Relaxed surfaces of BiBHf5Si5O24 (Imm2)

Miller indices refer to the conventional cell with roughly a = 6.6 Å, b = 19.7 Å, c = 5.9 Å. A slab's termination, or an adsorbate's site, needn't be the most stable one. Unless it was free, the lattice is the bulk crystal's, which may come from another functional.

A (010) slab (2 B, 2 Bi, 10 Hf, 48 O and 10 Si atoms), relaxed in r2SCAN+rVV10 with the first 44 atoms held:
72
Lattice="5.9148 0 0 0 6.5583 0 0 0 33.8259" pbc="T T F"
Hf 4.495 3.279 11.949
Hf 0.01 0 12.014
Si 2.963 0 12
O 4.038 1.214 11.997
O 0.438 2.063 11.989
Si 1.495 3.279 12.007
O 0.438 4.495 11.989
O 4.038 5.345 11.997
O 1.912 0 13.23
O 2.566 3.279 13.208
O 4.87 3.279 14.049
O 5.523 0 14.072
Hf 1.538 0 15.331
Si 4.453 0 15.273
O 3.395 1.216 15.291
O 1.081 2.065 15.282
Si 0.006 3.279 15.279
Hf 2.967 3.279 15.265
O 1.081 4.493 15.282
O 3.395 5.342 15.291
O 5.568 0 16.458
O 4.833 3.279 16.486
O 2.503 3.279 17.34
O 1.966 0 17.415
B 2.946 0 18.56
Bi 5.887 0 18.56
O 3.924 1.151 18.56
O 0.324 2.108 18.56
Si 1.452 3.279 18.56
Hf 4.337 3.279 18.56
O 0.324 4.451 18.56
O 3.924 5.407 18.56
O 1.966 0 19.704
O 2.503 3.279 19.779
O 4.833 3.279 20.634
O 5.568 0 20.661
Hf 1.538 0 21.789
Si 4.453 0 21.847
O 3.395 1.216 21.829
O 1.081 2.065 21.838
Si 0.006 3.279 21.84
O 1.081 4.493 21.838
O 3.395 5.342 21.829
Hf 2.967 3.279 21.854
O 5.646 0 7.497
O 4.89 3.279 7.637
O 3.257 1.134 8.524
O 3.257 5.425 8.524
Si 4.462 0 8.568
O 0.995 2.135 8.695
Bi 3.014 3.279 8.72
B 5.894 3.279 8.741
O 0.995 4.423 8.695
Hf 1.338 0 8.767
O 5.398 0 9.927
O 4.978 3.279 9.93
O 1.868 0 10.79
O 2.612 3.279 10.807
O 5.548 0 23.039
O 4.847 3.279 23.06
O 1.971 0 23.878
O 2.514 3.279 23.908
Hf 0.09 0 25.061
Hf 4.413 3.279 25.087
Si 2.945 0 25.223
O 4.088 1.183 25.229
O 4.088 5.376 25.229
O 0.406 2.097 25.263
Si 1.55 3.279 25.26
O 0.406 4.461 25.263
O 1.749 0 26.29
O 2.756 3.279 26.317

A (110) slab (2 B, 2 Bi, 10 Hf, 48 O and 10 Si atoms), relaxed in r2SCAN+rVV10 with the first 32 atoms held:
72
Lattice="5.9148 0 0 2.9574 10.3721 0 0 0 28.6561" pbc="T T F"
Si 1.452 1.037 11.703
Hf 4.337 1.037 11.703
O 6.995 4.53 11.818
O 5.461 10.252 12.088
O 7.79 9.441 12.359
O 3.395 4.79 12.627
Si 2.963 8.296 12.74
Hf 5.925 8.283 12.744
O 6.239 1.407 12.814
O 7.827 7.13 13.129
O 5.523 6.331 13.395
O 3.924 1.71 13.722
Hf 1.538 5.137 13.793
Si 4.453 5.192 13.775
O 4.038 8.683 13.891
O 5.568 4.067 14.149
O 1.966 3.159 14.452
O 6.353 8.96 14.693
B 2.946 2.073 14.814
Bi 5.887 2.073 14.814
O 3.395 5.559 14.934
O 1.966 0.988 15.176
O 5.568 0.08 15.478
O 6.995 5.836 15.737
Hf 4.495 9.382 15.835
O 3.924 2.437 15.906
Si 7.41 9.327 15.853
O 2.566 8.187 16.233
O 4.87 7.389 16.499
O 6.239 2.74 16.813
Hf 2.967 6.236 16.883
Si 5.92 6.222 16.888
O 3.101 0.29 7.491
O 2.274 1.242 8.346
O 6.14 6.954 8.464
Bi 0.022 0.049 8.564
B 2.886 0.005 8.899
O 2.618 8.284 8.97
O 4.863 9.36 9.175
O 1.239 3.758 9.54
Si 7.36 7.228 9.477
Hf 4.518 7.326 9.667
O 3.985 0.18 9.777
O 2.585 6.104 9.857
O 4.847 5.261 10.196
O 0.345 0.707 10.571
Si 5.97 4.119 10.566
Hf 2.921 4.185 10.692
O 6.422 7.633 10.779
O 4.813 2.982 10.889
O 2.533 2.18 11.336
O 4.046 7.897 11.595
O 6.328 9.728 17.004
O 4.821 5.073 17.208
O 2.49 4.307 17.674
Hf 4.356 3.085 17.816
O 3.938 10.021 17.799
O 6.995 6.643 18.031
Si 1.359 3.176 18.052
O 2.494 2.053 18.409
O 4.735 1.173 18.69
Hf 2.825 0.001 18.926
O 3.445 6.791 18.863
O 6.05 3.515 19.023
Si 5.904 0.08 19.067
O 7.734 9.318 19.492
O 5.41 8.487 19.718
Hf 7.383 7.337 19.928
O 1.169 0.445 20.084
Si 4.424 7.205 20.161
O 5.731 6.315 20.596
O 3.123 7.388 21.14

A (130) slab (3 B, 3 Bi, 15 Hf, 72 O and 15 Si atoms), relaxed in r2SCAN+rVV10 with the first 36 atoms held:
108
Lattice="5.9148 0 0 2.9574 13.9141 0 0 0 28.3332" pbc="T T F"
O 5.461 3.177 12.144
O 3.395 10.739 12.138
O 3.282 1.486 12.178
O 6.353 6.085 12.154
O 2.566 7.807 12.152
O 5.568 12.424 12.173
Hf 1.38 2.314 13.006
Si 4.41 2.314 13.006
Hf 4.495 6.916 13.042
Si 1.495 6.957 13.001
Si 4.453 11.586 13.011
Hf 7.453 11.627 12.97
O 3.282 3.143 13.834
O 2.611 6.119 13.839
O 5.461 1.452 13.868
O 6.353 7.804 13.874
O 5.523 10.736 13.86
O 3.395 12.458 13.858
O 1.876 0.848 14.472
O 0.966 3.819 14.511
O 4.923 5.442 14.516
O 4.038 8.411 14.468
O 7.827 10.141 14.455
O 6.995 13.052 14.465
Bi 2.93 4.633 15.325
B 5.903 4.633 15.325
Si 2.963 9.271 15.325
Hf 5.925 9.281 15.315
Hf 2.967 13.899 15.335
Si 5.92 13.908 15.326
O 4.923 3.823 16.134
O 6.881 5.447 16.139
O 4.038 0.854 16.182
O 1.876 8.418 16.178
O 4.038 10.127 16.185
O 4.87 13.039 16.195
O 6.19 1.658 7.41
O 2.87 2.908 7.434
O 3.146 6.337 7.407
O 5.748 7.571 7.409
O 2.676 12.251 7.428
O 5.998 10.998 7.454
Si 1.544 2.322 8.18
Si 4.446 6.955 8.189
Si 7.324 11.584 8.201
Hf 4.561 2.245 8.511
Hf 1.49 6.954 8.452
Hf 4.305 11.659 8.528
O 2.584 1.363 9.112
O 6.466 3.269 9.141
O 5.428 5.988 9.147
O 3.462 7.918 9.146
O 6.279 12.543 9.132
O 2.407 10.638 9.157
O 1.909 5.51 9.846
O 4.962 0.846 9.914
O 4.058 3.737 9.861
O 6.982 8.392 9.85
O 4.82 10.162 9.873
O 3.896 13.075 9.919
Bi 2.939 0.005 10.692
B 5.906 0.007 10.737
Si 2.973 4.618 10.697
Hf 5.926 4.639 10.663
Hf 2.963 9.257 10.68
Si 5.911 9.279 10.701
O 0.97 0.806 11.526
O 1.88 3.772 11.539
O 4.036 5.485 11.549
O 6.993 10.131 11.545
O 7.882 13.124 11.523
O 4.867 8.402 11.559
O 5.47 7.795 16.749
O 0.439 1.465 16.783
O 2.609 3.148 16.82
O 3.296 6.106 16.811
O 6.345 10.731 16.78
O 8.47 12.447 16.805
Hf 4.49 2.35 17.628
Si 4.419 6.958 17.626
Hf 7.335 6.959 17.627
Si 7.398 11.586 17.643
Si 1.495 2.31 17.65
Hf 4.446 11.547 17.684
O 2.575 1.437 18.483
O 6.351 3.212 18.485
O 5.495 6.108 18.495
O 3.322 7.781 18.471
O 2.558 10.74 18.514
O 6.312 12.426 18.512
O 6.896 8.532 19.021
O 4.872 9.97 19.031
O 4.964 0.954 19.157
O 3.956 3.7 19.188
O 1.933 5.623 19.198
O 3.972 12.921 19.213
B 5.975 9.405 19.705
Hf 5.923 4.654 19.882
Hf 5.937 13.906 19.879
Bi 2.878 9.247 20.01
Si 0.027 0.003 20.13
Si 2.956 4.666 20.13
O 6.68 10.309 20.67
O 1.324 0.64 20.907
O 1.669 4.031 20.925
O 4.247 5.325 20.902
O 7.604 13.303 20.923
O 5.84 9.132 21.13
